Relaxed structures from a DFT study of MoF6 adsorbed on bare Mo(110)

They can include metastable forms and reference structures, such as a clean host or a free molecule. Learned potentials proposed many of the starting structures, and made any amorphous part.

A slab (F6Mo65), relaxed in r2SCAN+rVV10 with the first 32 atoms held:
71
Lattice="10.8912 0 0 -3.6304 10.2683 0 0 0 28" pbc="T T F"
Mo 0.908 1.284 5
Mo 3.63 1.284 5
Mo 6.353 1.284 5
Mo 9.076 1.284 5
Mo 0 3.851 5
Mo 2.723 3.851 5
Mo 5.446 3.851 5
Mo 8.168 3.851 5
Mo -0.908 6.418 5
Mo 1.815 6.418 5
Mo 4.538 6.418 5
Mo 7.261 6.418 5
Mo -1.815 8.985 5
Mo 0.908 8.985 5
Mo 3.63 8.985 5
Mo 6.353 8.985 5
Mo 0 0 7.223
Mo 2.723 0 7.223
Mo 5.446 0 7.223
Mo 8.168 0 7.223
Mo -0.908 2.567 7.223
Mo 1.815 2.567 7.223
Mo 4.538 2.567 7.223
Mo 7.261 2.567 7.223
Mo -1.815 5.134 7.223
Mo 0.908 5.134 7.223
Mo 3.63 5.134 7.223
Mo 6.353 5.134 7.223
Mo -2.723 7.701 7.223
Mo 0 7.701 7.223
Mo 2.723 7.701 7.223
Mo 5.446 7.701 7.223
Mo 6.372 1.263 9.449
Mo 5.427 3.817 9.406
Mo 7.264 6.417 9.427
Mo -1.801 9.025 9.416
Mo 0.923 8.982 9.45
Mo 0.908 1.298 9.451
Mo 3.636 1.283 9.461
Mo 9.085 1.275 9.472
Mo -0.033 3.871 9.465
Mo 2.706 3.859 9.467
Mo 8.144 3.867 9.454
Mo -0.934 6.433 9.465
Mo 1.81 6.416 9.474
Mo 4.545 6.4 9.478
Mo 3.638 8.982 9.462
Mo 6.366 8.981 9.489
Mo 2.714 0.035 11.546
Mo -0.919 2.636 11.548
Mo 4.516 2.552 11.537
Mo 0.019 0.024 11.641
Mo 7.256 2.526 11.563
Mo 1.808 2.557 11.568
Mo 6.3 5.036 11.627
Mo 3.632 5.067 11.581
Mo 0.864 5.179 11.615
Mo 5.441 7.648 11.641
Mo 2.675 7.717 11.617
Mo -2.665 7.795 11.64
Mo -0.016 7.771 11.564
Mo 1.879 10.218 11.599
Mo 8.163 0.04 11.652
Mo -1.809 5.157 11.714
F 2.478 6.005 13.093
F 9.569 0.058 13.257
Mo 7.211 6.44 13.579
F 6.104 4.786 13.783
F 5.554 7.544 13.812
F -2.563 8.085 13.792
F 8.844 5.321 13.881

A slab (F6Mo65), relaxed in r2SCAN+rVV10 with the first 32 atoms held:
71
Lattice="10.8912 0 0 -3.6304 10.2683 0 0 0 28" pbc="T T F"
Mo 0.908 1.284 5
Mo 3.63 1.284 5
Mo 6.353 1.284 5
Mo 9.076 1.284 5
Mo 0 3.851 5
Mo 2.723 3.851 5
Mo 5.446 3.851 5
Mo 8.168 3.851 5
Mo -0.908 6.418 5
Mo 1.815 6.418 5
Mo 4.538 6.418 5
Mo 7.261 6.418 5
Mo -1.815 8.985 5
Mo 0.908 8.985 5
Mo 3.63 8.985 5
Mo 6.353 8.985 5
Mo 0 0 7.223
Mo 2.723 0 7.223
Mo 5.446 0 7.223
Mo 8.168 0 7.223
Mo -0.908 2.567 7.223
Mo 1.815 2.567 7.223
Mo 4.538 2.567 7.223
Mo 7.261 2.567 7.223
Mo -1.815 5.134 7.223
Mo 0.908 5.134 7.223
Mo 3.63 5.134 7.223
Mo 6.353 5.134 7.223
Mo -2.723 7.701 7.223
Mo 0 7.701 7.223
Mo 2.723 7.701 7.223
Mo 5.446 7.701 7.223
Mo 0.904 1.275 9.441
Mo 6.355 1.29 9.438
Mo -0.011 3.821 9.431
Mo 8.163 3.847 9.438
Mo 1.805 6.424 9.431
Mo -1.807 8.979 9.448
Mo 3.654 9.005 9.431
Mo 6.36 8.991 9.441
Mo 3.623 1.294 9.463
Mo 9.077 1.283 9.461
Mo 2.694 3.866 9.496
Mo 5.423 3.866 9.489
Mo -0.89 6.398 9.457
Mo 4.514 6.439 9.497
Mo 7.249 6.421 9.463
Mo 0.932 8.975 9.458
Mo -0.893 2.554 11.541
Mo 4.556 10.259 11.54
Mo 5.428 0.06 11.569
Mo 4.598 2.518 11.6
Mo 1.785 2.554 11.617
Mo 7.219 2.597 11.592
Mo 6.419 5.094 11.599
Mo 9.014 5.131 11.569
Mo -2.726 7.716 11.551
Mo 5.449 7.734 11.618
Mo -3.616 10.258 11.579
Mo -0.923 10.266 11.551
Mo 0.842 5.102 11.693
Mo 3.494 5.23 11.723
Mo -0.013 7.71 11.651
Mo 2.731 7.774 11.693
F 3.333 3.32 13.068
F 5.239 6.016 13.068
Mo 1.684 6.511 13.707
F 0.426 4.946 13.811
F 0.056 7.662 13.808
F 2.74 8.219 13.81
F 3.044 5.548 14.567

A slab (F6Mo65), relaxed in r2SCAN+rVV10 with the first 32 atoms held:
71
Lattice="10.8912 0 0 -3.6304 10.2683 0 0 0 28" pbc="T T F"
Mo 0.908 1.284 5
Mo 3.63 1.284 5
Mo 6.353 1.284 5
Mo 9.076 1.284 5
Mo 0 3.851 5
Mo 2.723 3.851 5
Mo 5.446 3.851 5
Mo 8.168 3.851 5
Mo -0.908 6.418 5
Mo 1.815 6.418 5
Mo 4.538 6.418 5
Mo 7.261 6.418 5
Mo -1.815 8.985 5
Mo 0.908 8.985 5
Mo 3.63 8.985 5
Mo 6.353 8.985 5
Mo 0 0 7.223
Mo 2.723 0 7.223
Mo 5.446 0 7.223
Mo 8.168 0 7.223
Mo -0.908 2.567 7.223
Mo 1.815 2.567 7.223
Mo 4.538 2.567 7.223
Mo 7.261 2.567 7.223
Mo -1.815 5.134 7.223
Mo 0.908 5.134 7.223
Mo 3.63 5.134 7.223
Mo 6.353 5.134 7.223
Mo -2.723 7.701 7.223
Mo 0 7.701 7.223
Mo 2.723 7.701 7.223
Mo 5.446 7.701 7.223
Mo 8.156 3.858 9.447
Mo -0.909 6.418 9.442
Mo 7.249 6.423 9.445
Mo 0.915 8.98 9.445
Mo 6.353 8.993 9.45
Mo 0.908 1.282 9.462
Mo 3.636 1.279 9.462
Mo 6.35 1.284 9.456
Mo 9.074 1.286 9.453
Mo 2.72 3.845 9.455
Mo -0.005 3.853 9.452
Mo 5.423 3.86 9.455
Mo 1.836 6.407 9.471
Mo 4.543 6.414 9.484
Mo -1.813 8.985 9.457
Mo 3.638 8.978 9.465
Mo 0.868 5.098 11.548
Mo 0.004 0.025 11.578
Mo 8.171 0.016 11.576
Mo 1.79 2.546 11.569
Mo 4.535 2.55 11.577
Mo 7.255 2.555 11.559
Mo 9.977 2.56 11.584
Mo -1.811 5.14 11.559
Mo 6.352 5.149 11.632
Mo -2.689 7.724 11.554
Mo -0.003 7.693 11.579
Mo 2.655 7.725 11.61
Mo 5.513 7.755 11.645
Mo 1.827 10.233 11.592
Mo -0.896 10.263 11.585
Mo 3.614 5.059 11.725
F 3.136 6.531 13.36
F 6.61 5.074 13.671
F 4.002 4.199 13.829
F 5.52 7.575 13.832
Mo 4.849 5.854 14.459
F 3.658 6.497 15.74
F 5.782 5.209 15.917

A slab (F6Mo65, net moment 1.8 μB), relaxed in r2SCAN+rVV10 with the first 32 atoms held:
71
Lattice="10.8912 0 0 -3.6304 10.2683 0 0 0 28" pbc="T T F"
Mo 0.908 1.284 5
Mo 3.63 1.284 5
Mo 6.353 1.284 5
Mo 9.076 1.284 5
Mo 0 3.851 5
Mo 2.723 3.851 5
Mo 5.446 3.851 5
Mo 8.168 3.851 5
Mo -0.908 6.418 5
Mo 1.815 6.418 5
Mo 4.538 6.418 5
Mo 7.261 6.418 5
Mo -1.815 8.985 5
Mo 0.908 8.985 5
Mo 3.63 8.985 5
Mo 6.353 8.985 5
Mo 0 0 7.223
Mo 2.723 0 7.223
Mo 5.446 0 7.223
Mo 8.168 0 7.223
Mo -0.908 2.567 7.223
Mo 1.815 2.567 7.223
Mo 4.538 2.567 7.223
Mo 7.261 2.567 7.223
Mo -1.815 5.134 7.223
Mo 0.908 5.134 7.223
Mo 3.63 5.134 7.223
Mo 6.353 5.134 7.223
Mo -2.723 7.701 7.223
Mo 0 7.701 7.223
Mo 2.723 7.701 7.223
Mo 5.446 7.701 7.223
Mo 3.612 1.296 9.45
Mo 5.446 3.85 9.445
Mo 7.279 6.405 9.45
Mo -1.815 8.985 9.445
Mo 0.898 1.292 9.454
Mo 6.349 1.285 9.455
Mo 9.071 1.276 9.451
Mo 8.18 3.845 9.455
Mo 0 3.851 9.491
Mo 2.711 3.855 9.454
Mo -0.899 6.409 9.454
Mo 1.82 6.425 9.451
Mo 4.542 6.415 9.455
Mo 0.904 8.988 9.455
Mo 3.63 8.985 9.463
Mo 6.357 8.981 9.455
Mo 2.706 0.007 11.572
Mo 5.438 0.006 11.584
Mo 7.231 2.544 11.56
Mo 9.94 2.505 11.625
Mo 4.526 2.58 11.572
Mo 6.366 5.121 11.572
Mo 0.952 5.195 11.625
Mo 3.66 5.157 11.56
Mo -2.705 7.692 11.572
Mo 0.012 7.737 11.56
Mo 2.743 7.731 11.575
Mo 5.454 7.695 11.584
Mo 4.518 10.239 11.575
Mo 7.249 10.232 11.56
Mo 1.85 2.543 11.684
Mo 9.041 5.159 11.684
F 1.509 2.784 13.67
F -1.507 4.917 13.669
F 9.883 2.422 13.852
F 1.01 5.278 13.852
Mo 0.001 3.85 14.747
F 1.059 3.101 16.082
F -1.058 4.599 16.081

A slab (F6Mo65, net moment 1.4 μB), relaxed in rev-vdW-DF2 with the first 32 atoms held:
71
Lattice="10.9054 0 0 -3.6351 10.2817 0 0 0 28.0364" pbc="T T F"
Mo 0.909 1.286 5.007
Mo 3.635 1.286 5.007
Mo 6.361 1.286 5.007
Mo 9.088 1.286 5.007
Mo 0 3.856 5.007
Mo 2.727 3.856 5.007
Mo 5.453 3.856 5.007
Mo 8.179 3.856 5.007
Mo -0.909 6.426 5.007
Mo 1.817 6.426 5.007
Mo 4.544 6.426 5.007
Mo 7.27 6.426 5.007
Mo -1.817 8.997 5.007
Mo 0.909 8.997 5.007
Mo 3.635 8.997 5.007
Mo 6.361 8.997 5.007
Mo 0 0 7.232
Mo 2.727 0 7.232
Mo 5.453 0 7.232
Mo 8.179 0 7.232
Mo -0.909 2.57 7.232
Mo 1.817 2.57 7.232
Mo 4.544 2.57 7.232
Mo 7.27 2.57 7.232
Mo -1.817 5.141 7.232
Mo 0.909 5.141 7.232
Mo 3.635 5.141 7.232
Mo 6.361 5.141 7.232
Mo -2.727 7.711 7.232
Mo 0 7.711 7.232
Mo 2.727 7.711 7.232
Mo 5.453 7.711 7.232
Mo 0.897 1.296 9.466
Mo 3.617 1.298 9.459
Mo 6.358 1.286 9.465
Mo 9.083 1.278 9.462
Mo 8.193 3.848 9.467
Mo 0 3.856 9.504
Mo 2.712 3.862 9.466
Mo 5.453 3.855 9.456
Mo -0.898 6.415 9.466
Mo 1.822 6.433 9.462
Mo 4.547 6.425 9.465
Mo 7.288 6.413 9.459
Mo -1.817 8.997 9.456
Mo 0.906 8.999 9.465
Mo 3.635 8.997 9.473
Mo 6.364 8.993 9.465
Mo 2.713 0.003 11.584
Mo 5.447 0.004 11.598
Mo 7.238 2.546 11.576
Mo 9.952 2.506 11.649
Mo 4.537 2.583 11.584
Mo 6.369 5.129 11.584
Mo 0.954 5.204 11.649
Mo 3.667 5.165 11.576
Mo -2.712 7.707 11.584
Mo 0.013 7.75 11.576
Mo 2.745 7.738 11.591
Mo 5.459 7.707 11.598
Mo 7.258 10.243 11.576
Mo 4.525 10.255 11.591
Mo 1.859 2.541 11.683
Mo 9.046 5.171 11.683
F 1.559 2.753 13.696
F -1.557 4.957 13.695
F 9.862 2.377 13.886
F 1.045 5.333 13.886
Mo 0.001 3.855 14.638
F 1.023 3.132 16.022
F -1.022 4.578 16.021

A slab (F6Mo65, net moment 1.8 μB), relaxed in vdW-DF2 with the first 32 atoms held:
71
Lattice="11.1831 0 0 -3.7277 10.5435 0 0 0 28.7504" pbc="T T F"
Mo 0.932 1.318 5.134
Mo 3.727 1.318 5.134
Mo 6.523 1.318 5.134
Mo 9.319 1.318 5.134
Mo 0 3.954 5.134
Mo 2.796 3.954 5.134
Mo 5.592 3.954 5.134
Mo 8.387 3.954 5.134
Mo -0.932 6.59 5.134
Mo 1.864 6.59 5.134
Mo 4.66 6.59 5.134
Mo 7.456 6.59 5.134
Mo -1.864 9.226 5.134
Mo 0.932 9.226 5.134
Mo 3.727 9.226 5.134
Mo 6.523 9.226 5.134
Mo 0 0 7.417
Mo 2.796 0 7.417
Mo 5.592 0 7.417
Mo 8.387 0 7.417
Mo -0.932 2.636 7.417
Mo 1.864 2.636 7.417
Mo 4.66 2.636 7.417
Mo 7.456 2.636 7.417
Mo -1.864 5.272 7.417
Mo 0.932 5.272 7.417
Mo 3.727 5.272 7.417
Mo 6.523 5.272 7.417
Mo -2.796 7.907 7.417
Mo 0 7.907 7.417
Mo 2.796 7.907 7.417
Mo 5.592 7.907 7.417
Mo 0.925 1.329 9.712
Mo 3.709 1.331 9.7
Mo 6.521 1.32 9.71
Mo 9.314 1.31 9.707
Mo 2.783 3.955 9.712
Mo 5.592 3.953 9.698
Mo 8.4 3.951 9.713
Mo -0.926 6.579 9.712
Mo 1.869 6.597 9.707
Mo 4.662 6.588 9.71
Mo 7.474 6.577 9.7
Mo -1.864 9.226 9.698
Mo 0.929 9.227 9.71
Mo 3.727 9.226 9.718
Mo 6.527 9.223 9.71
Mo 0 3.954 9.76
Mo 2.775 0.01 11.881
Mo 5.585 0.005 11.894
Mo 7.422 2.606 11.87
Mo 10.195 2.556 11.924
Mo 4.644 2.652 11.881
Mo 3.761 5.301 11.87
Mo 6.54 5.255 11.881
Mo 0.989 5.35 11.924
Mo -2.774 7.897 11.881
Mo 0.018 7.949 11.87
Mo 2.821 7.944 11.889
Mo 5.599 7.903 11.894
Mo 4.635 10.508 11.889
Mo 7.438 10.502 11.87
Mo 1.925 2.592 12.004
Mo 9.257 5.316 12.004
F 1.534 2.869 14.028
F -1.532 5.037 14.027
F 10.153 2.495 14.255
F 1.031 5.411 14.255
Mo 0.001 3.953 15.184
F 1.093 3.181 16.54
F -1.091 4.726 16.539

A slab (F6Mo65), relaxed in rev-vdW-DF2 with the first 32 atoms held:
71
Lattice="10.9054 0 0 -3.6351 10.2817 0 0 0 28.0364" pbc="T T F"
Mo 0.909 1.286 5.007
Mo 3.635 1.286 5.007
Mo 6.361 1.286 5.007
Mo 9.088 1.286 5.007
Mo 0 3.856 5.007
Mo 2.727 3.856 5.007
Mo 5.453 3.856 5.007
Mo 8.179 3.856 5.007
Mo -0.909 6.426 5.007
Mo 1.817 6.426 5.007
Mo 4.544 6.426 5.007
Mo 7.27 6.426 5.007
Mo -1.817 8.997 5.007
Mo 0.909 8.997 5.007
Mo 3.635 8.997 5.007
Mo 6.361 8.997 5.007
Mo 0 0 7.232
Mo 2.727 0 7.232
Mo 5.453 0 7.232
Mo 8.179 0 7.232
Mo -0.909 2.57 7.232
Mo 1.817 2.57 7.232
Mo 4.544 2.57 7.232
Mo 7.27 2.57 7.232
Mo -1.817 5.141 7.232
Mo 0.909 5.141 7.232
Mo 3.635 5.141 7.232
Mo 6.361 5.141 7.232
Mo -2.727 7.711 7.232
Mo 0 7.711 7.232
Mo 2.727 7.711 7.232
Mo 5.453 7.711 7.232
Mo 5.438 3.813 9.411
Mo 0.906 1.296 9.465
Mo 3.642 1.276 9.482
Mo 6.369 1.285 9.484
Mo 9.091 1.283 9.464
Mo -0.024 3.874 9.476
Mo 2.713 3.867 9.462
Mo 8.185 3.859 9.467
Mo -0.926 6.43 9.475
Mo 1.813 6.424 9.482
Mo 4.538 6.424 9.481
Mo 7.281 6.435 9.453
Mo -1.809 9.012 9.451
Mo 0.925 8.987 9.46
Mo 3.643 8.988 9.47
Mo 6.374 8.984 9.466
Mo -0.012 0.04 11.591
Mo 2.725 0.018 11.569
Mo 1.824 2.542 11.586
Mo 7.296 2.53 11.615
Mo 4.471 2.636 11.609
Mo 9.963 2.575 11.594
Mo 3.697 5.062 11.608
Mo 6.364 5.136 11.561
Mo 0.857 5.172 11.624
Mo -2.674 7.76 11.641
Mo -0.032 7.766 11.585
Mo 2.665 7.76 11.642
Mo 1.88 10.221 11.645
Mo 4.623 10.23 11.591
Mo 5.446 7.732 11.704
Mo -1.775 5.119 11.751
F 5.711 1.731 13.09
F 2.517 6.017 13.099
Mo 7.028 6.143 13.718
F -2.719 7.799 13.754
F 8.81 5.201 13.909
F 5.509 7.467 13.879
F 6.141 4.843 14.747

A slab (F6Mo65), relaxed in vdW-DF2 with the first 32 atoms held:
71
Lattice="11.1831 0 0 -3.7277 10.5435 0 0 0 28.7504" pbc="T T F"
Mo 0.932 1.318 5.134
Mo 3.727 1.318 5.134
Mo 6.523 1.318 5.134
Mo 9.319 1.318 5.134
Mo 0 3.954 5.134
Mo 2.796 3.954 5.134
Mo 5.592 3.954 5.134
Mo 8.387 3.954 5.134
Mo -0.932 6.59 5.134
Mo 1.864 6.59 5.134
Mo 4.66 6.59 5.134
Mo 7.456 6.59 5.134
Mo -1.864 9.226 5.134
Mo 0.932 9.226 5.134
Mo 3.727 9.226 5.134
Mo 6.523 9.226 5.134
Mo 0 0 7.417
Mo 2.796 0 7.417
Mo 5.592 0 7.417
Mo 8.387 0 7.417
Mo -0.932 2.636 7.417
Mo 1.864 2.636 7.417
Mo 4.66 2.636 7.417
Mo 7.456 2.636 7.417
Mo -1.864 5.272 7.417
Mo 0.932 5.272 7.417
Mo 3.727 5.272 7.417
Mo 6.523 5.272 7.417
Mo -2.796 7.907 7.417
Mo 0 7.907 7.417
Mo 2.796 7.907 7.417
Mo 5.592 7.907 7.417
Mo 5.579 3.909 9.65
Mo 0.929 1.329 9.707
Mo 3.736 1.308 9.727
Mo 6.532 1.32 9.729
Mo 9.324 1.313 9.702
Mo -0.027 3.973 9.716
Mo 2.781 3.967 9.705
Mo 8.39 3.96 9.719
Mo -0.951 6.593 9.718
Mo 1.86 6.588 9.723
Mo 4.656 6.585 9.732
Mo 7.469 6.599 9.707
Mo -1.855 9.241 9.691
Mo 0.947 9.217 9.704
Mo 3.733 9.216 9.71
Mo 6.534 9.212 9.709
Mo -0.007 0.034 11.882
Mo 2.789 0.021 11.867
Mo 1.872 2.594 11.883
Mo 7.494 2.598 11.908
Mo 10.209 2.635 11.892
Mo 4.562 2.719 11.912
Mo 3.81 5.166 11.906
Mo 0.853 5.298 11.927
Mo 6.532 5.278 11.886
Mo -2.736 7.957 11.934
Mo -0.054 7.969 11.88
Mo 2.719 7.979 11.943
Mo 1.937 10.455 11.943
Mo 4.749 10.488 11.893
Mo 5.543 7.959 11.995
Mo -1.764 5.211 12.068
F 5.843 1.775 13.397
F 2.575 6.156 13.399
Mo 7.149 6.236 14.102
F 8.335 7.932 14.088
F 5.616 7.613 14.214
F 8.988 5.298 14.255
F 6.254 4.921 15.161
